Relaxed surfaces of MoGaAl (Amm2)

Miller indices refer to the conventional cell with roughly a = 3.7 Å, b = 3.6 Å, c = 13.5 Å. A slab's termination, or an adsorbate's site, needn't be the most stable one. Unless it was free, the lattice is the bulk crystal's, which may come from another functional.

A (001) slab (4 Al, 4 Ga and 4 Mo atoms), relaxed in RPBE with the first 4 atoms held:
12
Lattice="3.7163 0 0 0 3.69 0 0 0 26.3963" pbc="T T F"
Mo 1.858 0 11.888
Al 0 1.845 12.275
Ga 1.858 1.845 14.122
Mo 0 0 14.567
Ga 1.858 0 7.301
Mo 0 1.845 7.783
Ga 0 0 9.794
Al 1.858 1.845 9.804
Al 1.858 0 16.684
Ga 0 1.845 16.664
Mo 1.858 1.845 18.685
Al 0 0 19.102

A (001) slab with H added as an adsorbate (8 Al, 8 Ga, 1 H and 8 Mo atoms), relaxed in RPBE with the first 16 atoms held:
25
Lattice="3.7163 3.69 0 -3.7163 3.69 0 0 0 26.3963" pbc="T T F"
Ga -1.858 3.69 6.051
Ga 1.858 3.69 6.051
Mo 0 1.845 6.533
Mo 0 5.535 6.533
Ga 0 0 8.544
Ga 0 3.69 8.544
Al -1.858 1.845 8.554
Al 1.858 1.845 8.554
Mo -1.858 3.69 10.638
Mo 1.858 3.69 10.638
Al 0 1.845 11.025
Al 0 5.535 11.025
Ga -1.858 1.845 12.872
Ga 1.858 1.845 12.872
Mo 0 0 13.317
Mo 0 3.69 13.317
Ga 0.002 1.844 15.448
Al -1.858 3.676 15.446
Al 1.858 3.703 15.445
Ga -0.002 5.535 15.45
Mo -1.859 1.845 17.426
Mo 1.857 1.847 17.482
Al 0 0.001 17.943
Al -0.001 3.691 17.944
H 1.853 1.856 19.24

A (001) slab with H added as an adsorbate (8 Al, 8 Ga, 1 H and 8 Mo atoms), relaxed in RPBE with the first 16 atoms held:
25
Lattice="3.7163 3.69 0 -3.7163 3.69 0 0 0 26.3963" pbc="T T F"
Ga -1.858 3.69 6.051
Ga 1.858 3.69 6.051
Mo 0 1.845 6.533
Mo 0 5.535 6.533
Ga 0 0 8.544
Ga 0 3.69 8.544
Al -1.858 1.845 8.554
Al 1.858 1.845 8.554
Mo -1.858 3.69 10.638
Mo 1.858 3.69 10.638
Al 0 1.845 11.025
Al 0 5.535 11.025
Ga -1.858 1.845 12.872
Ga 1.858 1.845 12.872
Mo 0 0 13.317
Mo 0 3.69 13.317
Ga 0 1.845 15.367
Al -1.858 3.69 15.427
Al 1.858 3.69 15.427
Ga 0 5.535 15.376
Mo -1.776 1.845 17.44
Mo 1.776 1.845 17.44
Al 0 3.812 17.873
Al 0 7.258 17.873
H 0 1.845 18.425

A (001) slab with H added as an adsorbate (8 Al, 8 Ga, 1 H and 8 Mo atoms), relaxed in RPBE with the first 16 atoms held:
25
Lattice="3.7163 3.69 0 -3.7163 3.69 0 0 0 26.3963" pbc="T T F"
Al 0 0 6.045
Al 0 3.69 6.045
Mo -1.858 1.845 6.461
Mo 1.858 1.845 6.461
Ga 0 1.845 8.482
Al -1.858 3.69 8.462
Al 1.858 3.69 8.462
Ga 0 5.535 8.482
Mo 0 0 10.58
Mo 0 3.69 10.58
Ga -1.858 1.845 11.025
Ga 1.858 1.845 11.025
Al 0 1.845 12.872
Al 0 5.535 12.872
Mo -1.858 3.69 13.258
Mo 1.858 3.69 13.258
Ga 0 0.003 15.377
Ga 0 3.687 15.377
Al -1.846 5.534 15.364
Al 1.846 5.535 15.363
Mo -0.001 1.845 17.417
Mo 0.001 5.535 17.357
Ga -1.858 3.69 17.905
Ga 1.858 3.689 17.907
H 0 1.845 19.171
